Relaxed crystal structures

Cs2CaCl4 (I4/mmm), relaxed in r2SCAN:
{"group": "I4/mmm", "cell": {"a": 5.376, "c": 17.318}, "sites": [["Ca", "2a", 0, 0, 0], ["Cs", "4e", 0, 0, 0.3567], ["Cl", "4c", 0, 0.5, 0], ["Cl", "4e", 0, 0, 0.1573]]}

Na2CaCl4 (Pbam), relaxed in r2SCAN:
{"group": "Pbam", "cell": {"a": 7.025, "b": 12.219, "c": 4.017}, "sites": [["Ca", "2a", 0, 0, 0], ["Na", "4h", 0.0804, 0.3179, 0.5], ["Cl", "4h", 0.2537, 0.041, 0.5], ["Cl", "4g", 0.3647, 0.2922, 0]]}

Cs2CaCl4 (Pbam), relaxed in r2SCAN:
{"group": "Pbam", "cell": {"a": 8.517, "b": 13.51, "c": 4.38}, "sites": [["Ca", "2a", 0, 0, 0], ["Cs", "4h", 0.068, 0.326, 0.5], ["Cl", "4h", 0.1958, 0.0528, 0.5], ["Cl", "4g", 0.3704, 0.3186, 0]]}

Cs2CaCl4 (Pnma), relaxed in r2SCAN:
{"group": "Pnma", "cell": {"a": 10.034, "b": 7.706, "c": 14.268}, "sites": [["Cs", "4c", 0.1106, 0.25, 0.0601], ["Cs", "4c", 0.9852, 0.25, 0.693], ["Ca", "4c", 0.2029, 0.25, 0.431], ["Cl", "4c", 0.9462, 0.25, 0.4385], ["Cl", "4c", 0.3175, 0.25, 0.5939], ["Cl", "8d", 0.3201, 0.9917, 0.3507]]}

Cs2CaCl4 (P21/c), no spin, relaxed in r2SCAN:
{"group": "P2_1/c", "cell": {"a": 7.802, "b": 13.858, "c": 10.031, "beta": 80.44}, "sites": [["Cs", "4e", 0.2397, 0.0779, 0.1042], ["Cs", "4e", 0.1539, 0.7029, 1.0017], ["Ca", "4e", 0.3748, 0.4375, 0.1809], ["Cl", "4e", 0.318, 0.4655, 0.9273], ["Cl", "4e", 0.2174, 0.5806, 0.3218], ["Cl", "4e", 1.1243, 0.3079, 0.2379], ["Cl", "4e", 0.5711, 0.3533, 0.3381]]}
